Relaxed point defects in GeAs (P-1)

Each is one defect in a periodic cell, named by the atoms that it adds and removes. Nearby atoms may have rearranged, and its site needn't be the most stable one. Unless it was free, the lattice is the bulk crystal's, which may come from another functional.

In in place of one Ge atom (As90Ge89In, charge -1), relaxed in r2SCAN:
180
Lattice="-0.5291 -0.9383 -11.2245 -12.3232 -22.6481 3.7412 -26.2422 0.0008 0.0003" pbc="T T T"
Ge -21.073 -2.202 -10.512
As -23.207 -3.367 -10.2
Ge -28.144 -5.818 -9.866
As -4.043 -2.41 -9.936
As -24.667 -7.873 -9.753
Ge -22.176 -7.726 -9.817
Ge -4.158 -4.86 -9.814
As -28.607 -8.208 -9.691
Ge -8.464 -1.516 -9.744
As -18.896 -10.062 -9.58
Ge -21.403 -10.038 -9.524
As -7.11 -9.35 -9.525
Ge -10.923 -1.526 -9.477
Ge -7.762 -11.692 -9.346
As -15.326 -2.395 -9.137
As -19.47 -2.414 -8.667
Ge -22.854 -4.734 -8.207
As -21.041 -6.368 -8.106
As -26.815 -4.725 -8.123
Ge -24.83 -6.164 -8.007
Ge -5.441 -1.77 -8.028
Ge -30.092 -7.79 -7.774
As -5.263 -5.737 -7.813
As -7.647 -2.78 -7.796
Ge -5.474 -9.626 -7.686
Ge -25.715 -22.413 -7.585
As -30.472 -11.793 -7.622
Ge -18.71 -11.471 -7.576
As -27.926 -21.401 -7.522
As -17.014 -13.216 -7.467
As -22.458 -10.999 -7.499
Ge -20.758 -12.738 -7.389
As -11.519 -2.813 -7.443
Ge -13.731 -1.8 -7.38
As -34.069 -18.376 -7.318
Ge -33.999 -14.567 -7.285
As -8.982 -12.38 -7.346
As -31.81 -21.461 -7.172
Ge -9.348 -16.43 -7.196
Ge -14.62 -18.02 -6.956
Ge -34.008 -22.501 -6.948
As -18.435 -17.845 -6.867
Ge -16.597 -19.453 -6.77
As -12.657 -19.451 -6.834
Ge -20.896 -1.878 -6.722
As -23.028 -3.058 -6.454
As -19.958 -21.826 -6.3
As -3.864 -2.1 -6.196
Ge -21.998 -7.41 -6.08
Ge -27.967 -5.507 -6.122
Ge -3.981 -4.55 -6.076
As -24.49 -7.567 -6.01
Ge -8.29 -1.203 -6.003
As -28.433 -7.897 -5.946
As -24.116 -21.824 -5.829
As -18.72 -9.752 -5.837
Ge -21.227 -9.722 -5.783
As -6.928 -9.028 -5.785
Ge -10.749 -1.211 -5.732
Ge -31.698 -12.499 -5.625
Ge -7.589 -11.366 -5.6
Ge -28.529 -22.694 -5.492
As -32.356 -14.829 -5.444
Ge -18.07 -14.176 -5.439
As -20.576 -14.147 -5.387
As -15.151 -2.081 -5.397
As -10.836 -15.984 -5.278
Ge -30.987 -22.715 -5.224
In -35.116 -19.422 -5.153
As -14.823 -16.312 -5.21
Ge -11.276 -18.396 -5.105
Ge -17.305 -16.488 -5.148
As -35.402 -22.027 -5.026
As -19.283 -2.107 -4.899
As -16.228 -20.825 -4.776
Ge -18.329 -22.043 -4.482
Ge -22.683 -4.422 -4.459
As -20.869 -6.055 -4.361
As -26.64 -4.409 -4.382
Ge -24.66 -5.853 -4.27
Ge -5.266 -1.458 -4.292
As -5.086 -5.421 -4.073
As -7.472 -2.466 -4.054
Ge -29.92 -7.477 -4.031
As -30.299 -11.481 -3.88
Ge -5.3 -9.314 -3.941
Ge -25.538 -22.1 -3.844
As -27.751 -21.089 -3.784
Ge -18.534 -11.161 -3.833
As -22.282 -10.687 -3.759
As -16.835 -12.901 -3.723
As -11.345 -2.504 -3.702
Ge -20.583 -12.427 -3.649
As -8.811 -12.065 -3.605
Ge -13.558 -1.491 -3.64
Ge -33.824 -14.249 -3.542
As -31.632 -21.145 -3.431
Ge -9.171 -16.109 -3.448
As -33.874 -18.036 -3.289
Ge -33.832 -22.179 -3.194
Ge -14.443 -17.704 -3.214
As -12.484 -19.139 -3.117
As -18.257 -17.531 -3.118
Ge -16.419 -19.14 -3.026
Ge -20.757 -1.527 -3.009
As -22.869 -2.741 -2.712
As -19.781 -21.514 -2.561
As -3.692 -1.787 -2.457
Ge -27.79 -5.195 -2.383
As -24.314 -7.254 -2.274
Ge -21.822 -7.102 -2.335
Ge -3.804 -4.237 -2.333
Ge -8.114 -0.889 -2.261
As -28.256 -7.584 -2.208
As -23.941 -21.509 -2.088
As -18.543 -9.437 -2.097
Ge -21.049 -9.414 -2.042
As -6.755 -8.725 -2.037
Ge -10.574 -0.9 -1.994
Ge -31.517 -12.195 -1.881
Ge -7.409 -11.066 -1.859
Ge -28.352 -22.38 -1.753
As -32.172 -14.529 -1.71
Ge -17.888 -13.866 -1.695
As -14.976 -1.768 -1.654
As -20.395 -13.834 -1.645
Ge -30.808 -22.405 -1.483
As -14.636 -16.002 -1.468
As -10.665 -15.668 -1.541
Ge -35.094 -19.006 -1.441
Ge -11.124 -18.066 -1.388
Ge -17.12 -16.179 -1.401
As -35.221 -21.468 -1.301
As -19.111 -1.8 -1.216
As -16.049 -20.52 -1.037
Ge -18.155 -21.73 -0.741
Ge -22.503 -4.11 -0.72
As -20.692 -5.745 -0.621
As -26.462 -4.098 -0.642
Ge -24.48 -5.541 -0.532
Ge -5.089 -1.148 -0.547
Ge -29.741 -7.165 -0.291
As -4.907 -5.109 -0.329
As -7.296 -2.155 -0.314
Ge -5.121 -9.002 -0.198
Ge -25.365 -21.791 -0.106
As -30.12 -11.171 -0.137
Ge -18.355 -10.845 -0.093
As -27.575 -20.778 -0.042
As -16.655 -12.585 0.017
As -22.103 -10.376 -0.016
As -11.169 -2.19 0.038
Ge -20.401 -12.115 0.093
As -8.627 -11.78 0.137
Ge -13.381 -1.175 0.101
Ge -33.628 -13.963 0.203
As -31.433 -20.819 0.306
As -33.858 -17.868 0.323
Ge -9.01 -15.806 0.285
Ge -33.658 -21.794 0.538
Ge -14.247 -17.406 0.522
As -12.259 -18.835 0.634
As -18.067 -17.236 0.623
Ge -16.225 -18.842 0.719
As -19.606 -21.2 1.182
As -23.768 -21.199 1.651
Ge -31.339 -11.882 1.862
Ge -28.175 -22.064 1.993
As -31.988 -14.216 2.047
Ge -17.717 -13.552 2.037
As -20.222 -13.52 2.098
As -10.483 -15.362 2.203
Ge -30.632 -22.092 2.255
Ge -34.913 -18.693 2.341
Ge -16.945 -15.864 2.331
As -14.459 -15.699 2.267
As -35.047 -21.156 2.45
Ge -10.942 -17.755 2.402
As -15.872 -20.212 2.716
Ge -17.98 -21.42 3.002

In in place of one Ge atom (As90Ge89In, atomic moments summing to 0.6 μB), relaxed in r2SCAN:
180
Lattice="-0.5291 -0.9383 -11.2245 -12.3232 -22.6481 3.7412 -26.2422 0.0008 0.0003" pbc="T T T"
Ge -21.088 -2.205 -10.512
As -23.211 -3.378 -10.202
Ge -28.143 -5.814 -9.864
As -4.038 -2.408 -9.938
As -24.668 -7.878 -9.753
Ge -22.175 -7.728 -9.819
Ge -4.158 -4.858 -9.813
As -28.605 -8.206 -9.689
Ge -8.462 -1.51 -9.744
As -18.896 -10.064 -9.581
Ge -21.402 -10.042 -9.523
As -7.108 -9.347 -9.524
Ge -10.923 -1.525 -9.477
Ge -7.766 -11.687 -9.345
As -15.327 -2.393 -9.137
As -19.486 -2.396 -8.67
Ge -22.858 -4.741 -8.204
As -21.04 -6.369 -8.107
As -26.814 -4.718 -8.123
Ge -24.84 -6.168 -8.009
Ge -5.436 -1.771 -8.029
Ge -30.09 -7.785 -7.773
As -5.264 -5.734 -7.812
As -7.644 -2.773 -7.796
Ge -5.472 -9.624 -7.683
Ge -25.713 -22.414 -7.586
As -30.478 -11.799 -7.619
Ge -18.711 -11.473 -7.577
As -27.924 -21.399 -7.525
As -17.012 -13.216 -7.468
As -22.462 -11.002 -7.499
Ge -20.758 -12.741 -7.389
As -11.518 -2.815 -7.444
Ge -13.73 -1.801 -7.38
As -34.082 -18.383 -7.327
Ge -33.996 -14.558 -7.282
As -8.987 -12.38 -7.342
As -31.815 -21.449 -7.175
Ge -9.346 -16.424 -7.211
Ge -14.603 -18.021 -6.962
Ge -34.014 -22.487 -6.948
As -18.408 -17.854 -6.867
Ge -16.581 -19.469 -6.767
As -12.639 -19.487 -6.841
Ge -20.917 -1.884 -6.729
As -23.041 -3.063 -6.45
As -19.95 -21.819 -6.302
As -3.86 -2.095 -6.196
Ge -21.995 -7.411 -6.079
Ge -27.967 -5.502 -6.124
Ge -3.982 -4.546 -6.076
As -24.489 -7.568 -6.014
Ge -8.288 -1.195 -6.003
As -28.429 -7.894 -5.947
As -24.116 -21.823 -5.831
As -18.719 -9.754 -5.838
Ge -21.226 -9.727 -5.785
As -6.928 -9.023 -5.783
Ge -10.748 -1.21 -5.734
Ge -31.702 -12.5 -5.62
Ge -7.591 -11.36 -5.599
Ge -28.518 -22.691 -5.493
As -32.365 -14.834 -5.437
As -20.576 -14.152 -5.386
Ge -18.071 -14.173 -5.441
As -15.155 -2.081 -5.398
As -10.831 -15.987 -5.278
Ge -30.978 -22.705 -5.234
In -35.093 -19.445 -5.173
Ge -17.29 -16.485 -5.151
As -14.798 -16.313 -5.216
Ge -11.346 -18.362 -5.091
As -35.44 -22.037 -5.031
As -19.295 -2.084 -4.913
As -16.21 -20.84 -4.775
Ge -18.327 -22.042 -4.48
Ge -22.682 -4.429 -4.456
As -20.863 -6.055 -4.362
As -26.639 -4.409 -4.382
Ge -24.662 -5.856 -4.272
Ge -5.262 -1.458 -4.291
As -5.087 -5.419 -4.073
As -7.47 -2.46 -4.055
Ge -29.917 -7.472 -4.033
As -30.302 -11.485 -3.876
Ge -5.298 -9.311 -3.94
Ge -25.535 -22.099 -3.845
As -27.747 -21.085 -3.786
Ge -18.535 -11.162 -3.833
As -22.283 -10.687 -3.76
As -16.834 -12.904 -3.724
As -11.344 -2.504 -3.704
Ge -20.584 -12.429 -3.65
As -8.816 -12.06 -3.604
Ge -13.558 -1.491 -3.642
Ge -33.829 -14.237 -3.538
As -31.635 -21.137 -3.443
Ge -9.188 -16.088 -3.425
As -33.927 -18.042 -3.292
Ge -33.84 -22.163 -3.206
Ge -14.431 -17.705 -3.216
As -12.469 -19.173 -3.086
As -18.23 -17.54 -3.121
Ge -16.406 -19.158 -3.025
Ge -20.762 -1.537 -3.011
As -22.873 -2.742 -2.712
As -19.777 -21.504 -2.559
As -3.687 -1.785 -2.456
Ge -27.792 -5.192 -2.382
As -24.314 -7.254 -2.273
Ge -21.82 -7.103 -2.337
Ge -3.805 -4.235 -2.333
Ge -8.114 -0.885 -2.26
As -28.256 -7.582 -2.207
As -23.941 -21.508 -2.088
As -18.542 -9.44 -2.097
Ge -21.048 -9.417 -2.042
As -6.754 -8.721 -2.037
Ge -10.575 -0.899 -1.995
Ge -31.523 -12.197 -1.88
Ge -7.412 -11.06 -1.857
Ge -28.344 -22.377 -1.756
As -32.183 -14.534 -1.705
Ge -17.89 -13.862 -1.697
As -14.977 -1.767 -1.655
As -20.396 -13.837 -1.645
Ge -30.803 -22.388 -1.488
As -14.615 -16.004 -1.467
As -10.686 -15.674 -1.519
Ge -35.096 -19.018 -1.417
Ge -11.124 -18.073 -1.359
Ge -17.107 -16.175 -1.403
As -35.227 -21.474 -1.302
As -19.117 -1.783 -1.214
As -16.035 -20.529 -1.033
Ge -18.151 -21.731 -0.741
Ge -22.504 -4.12 -0.726
As -20.687 -5.747 -0.623
As -26.462 -4.097 -0.641
Ge -24.485 -5.545 -0.529
Ge -5.085 -1.148 -0.547
Ge -29.74 -7.161 -0.288
As -4.909 -5.106 -0.329
As -7.294 -2.15 -0.313
Ge -5.119 -9.003 -0.197
Ge -25.364 -21.79 -0.106
As -30.125 -11.179 -0.135
Ge -18.356 -10.848 -0.093
As -27.575 -20.774 -0.043
As -16.653 -12.587 0.016
As -22.105 -10.376 -0.016
As -11.167 -2.19 0.038
Ge -20.403 -12.116 0.093
As -8.634 -11.773 0.139
Ge -13.38 -1.177 0.101
Ge -33.636 -13.952 0.204
As -31.44 -20.809 0.305
As -33.85 -17.858 0.325
Ge -9.013 -15.799 0.295
Ge -33.653 -21.805 0.535
Ge -14.249 -17.406 0.527
As -12.273 -18.857 0.645
As -18.055 -17.233 0.621
Ge -16.223 -18.847 0.718
As -19.602 -21.195 1.18
As -23.768 -21.197 1.65
Ge -31.347 -11.883 1.864
Ge -28.168 -22.064 1.99
As -31.999 -14.222 2.047
Ge -17.716 -13.549 2.037
As -20.221 -13.524 2.098
As -10.501 -15.369 2.211
Ge -30.627 -22.079 2.253
Ge -34.911 -18.711 2.326
Ge -16.931 -15.861 2.331
As -14.44 -15.69 2.266
As -35.051 -21.168 2.443
Ge -10.939 -17.765 2.388
As -15.86 -20.217 2.711
Ge -17.976 -21.421 2.999

In in place of one Ge atom (As90Ge89In, charge +1), loosely relaxed in r2SCAN:
180
Lattice="-0.5291 -0.9383 -11.2245 -12.3232 -22.6481 3.7412 -26.2422 0.0008 0.0003" pbc="T T T"
Ge -21.104 -2.164 -10.491
As -23.22 -3.362 -10.197
Ge -28.15 -5.794 -9.851
As -4.048 -2.388 -9.925
As -24.674 -7.871 -9.751
Ge -22.179 -7.731 -9.815
Ge -4.165 -4.832 -9.799
As -28.62 -8.192 -9.678
Ge -8.484 -1.521 -9.735
As -18.902 -10.049 -9.583
Ge -21.407 -10.045 -9.521
As -7.081 -9.399 -9.489
Ge -10.942 -1.536 -9.466
Ge -7.617 -11.756 -9.289
As -15.341 -2.384 -9.135
As -19.48 -2.383 -8.673
Ge -22.857 -4.731 -8.205
As -21.049 -6.367 -8.102
As -26.818 -4.722 -8.101
As -30.222 -11.683 -7.974
Ge -24.832 -6.165 -8.003
Ge -5.457 -1.758 -8.021
Ge -30.082 -7.744 -7.754
As -5.269 -5.712 -7.79
As -7.654 -2.781 -7.788
Ge -5.413 -9.619 -7.679
Ge -25.713 -22.413 -7.584
Ge -18.712 -11.457 -7.579
As -27.921 -21.388 -7.524
As -17.001 -13.189 -7.471
As -22.462 -11.008 -7.498
Ge -20.751 -12.739 -7.39
As -11.537 -2.826 -7.435
Ge -13.744 -1.799 -7.376
Ge -9.367 -16.473 -7.253
Ge -33.83 -14.774 -7.313
As -31.803 -21.426 -7.18
As -34.199 -18.518 -7.19
As -8.468 -12.463 -7.104
Ge -14.631 -18.039 -6.962
Ge -34.004 -22.443 -6.95
As -12.653 -19.493 -6.857
As -18.416 -17.827 -6.871
Ge -16.611 -19.466 -6.768
Ge -20.93 -1.851 -6.753
As -23.045 -3.051 -6.454
As -19.984 -21.824 -6.291
As -3.869 -2.069 -6.19
In -31.217 -13.144 -6.14
Ge -22.002 -7.415 -6.074
Ge -27.969 -5.488 -6.097
Ge -3.978 -4.513 -6.062
As -24.498 -7.562 -6.006
Ge -8.306 -1.209 -5.993
As -6.986 -8.995 -5.852
As -28.447 -7.889 -5.912
As -24.115 -21.828 -5.826
Ge -21.232 -9.729 -5.784
As -18.727 -9.737 -5.841
Ge -10.765 -1.223 -5.725
Ge -28.516 -22.676 -5.492
As -32.394 -15.29 -5.364
Ge -18.053 -14.152 -5.445
As -20.559 -14.148 -5.388
As -15.169 -2.074 -5.394
As -10.822 -15.99 -5.324
Ge -30.977 -22.687 -5.231
Ge -35.303 -19.367 -5.171
Ge -17.286 -16.468 -5.155
As -14.791 -16.326 -5.219
Ge -7.216 -11.337 -5.236
Ge -11.311 -18.389 -5.137
As -35.409 -21.813 -5.04
As -19.306 -2.07 -4.934
As -16.242 -20.837 -4.776
Ge -18.356 -22.036 -4.475
Ge -22.677 -4.419 -4.46
As -20.871 -6.056 -4.359
As -26.635 -4.392 -4.366
Ge -24.656 -5.847 -4.267
Ge -5.277 -1.443 -4.282
As -31.009 -11.413 -4.109
Ge -29.902 -7.389 -3.994
As -5.086 -5.361 -4.045
As -7.474 -2.468 -4.046
Ge -5.472 -9.041 -3.903
Ge -25.536 -22.101 -3.841
As -27.743 -21.073 -3.783
Ge -18.535 -11.142 -3.836
As -22.284 -10.693 -3.758
As -16.825 -12.875 -3.729
Ge -20.574 -12.426 -3.652
As -11.363 -2.515 -3.696
Ge -33.814 -14.33 -3.55
As -8.791 -12.11 -3.569
Ge -13.572 -1.49 -3.637
Ge -9.214 -16.146 -3.458
As -31.626 -21.111 -3.439
As -34.026 -18.182 -3.424
Ge -33.826 -22.128 -3.207
Ge -14.452 -17.723 -3.223
As -12.464 -19.163 -3.135
As -18.238 -17.518 -3.128
Ge -16.43 -19.154 -3.028
Ge -20.754 -1.542 -3.011
As -22.87 -2.737 -2.712
As -19.808 -21.513 -2.553
Ge -27.789 -5.145 -2.358
As -3.693 -1.738 -2.445
As -24.321 -7.241 -2.266
Ge -21.825 -7.104 -2.331
Ge -3.802 -4.18 -2.303
Ge -8.129 -0.896 -2.253
As -28.257 -7.545 -2.174
As -23.938 -21.515 -2.085
As -18.549 -9.42 -2.1
Ge -21.054 -9.419 -2.041
Ge -10.589 -0.911 -1.99
Ge -31.663 -12.176 -1.909
As -6.925 -8.688 -1.936
Ge -28.342 -22.366 -1.755
As -32.165 -14.536 -1.727
Ge -17.875 -13.841 -1.704
Ge -7.543 -11.064 -1.717
As -14.992 -1.759 -1.651
As -20.38 -13.833 -1.648
Ge -30.802 -22.376 -1.492
As -14.613 -16.015 -1.477
As -10.676 -15.699 -1.539
Ge -35.135 -19.067 -1.424
Ge -11.145 -18.098 -1.373
Ge -17.108 -16.158 -1.412
As -35.238 -21.511 -1.3
As -19.13 -1.757 -1.192
As -16.067 -20.521 -1.033
Ge -18.18 -21.722 -0.737
Ge -22.496 -4.106 -0.72
As -20.693 -5.746 -0.617
As -26.454 -4.071 -0.615
Ge -24.477 -5.53 -0.522
Ge -5.102 -1.129 -0.533
As -30.093 -11.128 -0.368
Ge -29.757 -7.11 -0.277
As -4.928 -5.07 -0.315
As -7.299 -2.155 -0.304
Ge -5.132 -8.961 -0.229
Ge -25.364 -21.791 -0.104
Ge -18.355 -10.83 -0.098
As -27.571 -20.763 -0.043
As -16.645 -12.563 0.01
As -22.105 -10.382 -0.015
As -11.184 -2.198 0.045
Ge -20.394 -12.114 0.091
Ge -13.392 -1.173 0.104
Ge -33.607 -14.024 0.224
As -31.452 -20.802 0.301
As -33.836 -17.894 0.311
Ge -9.005 -15.854 0.277
As -8.644 -11.857 0.327
Ge -33.652 -21.821 0.531
Ge -14.283 -17.42 0.517
As -12.313 -18.884 0.614
As -18.067 -17.201 0.615
Ge -16.264 -18.843 0.718
As -19.629 -21.2 1.188
As -23.765 -21.203 1.653
Ge -31.193 -11.904 1.672
Ge -28.167 -22.051 1.99
As -31.832 -14.273 1.958
Ge -17.7 -13.525 2.034
As -20.205 -13.521 2.096
As -10.506 -15.41 2.169
Ge -30.627 -22.062 2.25
Ge -34.961 -18.77 2.305
Ge -16.931 -15.841 2.327
As -14.435 -15.708 2.261
As -35.062 -21.213 2.442
Ge -10.975 -17.807 2.355
As -15.893 -20.211 2.71
Ge -18.007 -21.411 3.009
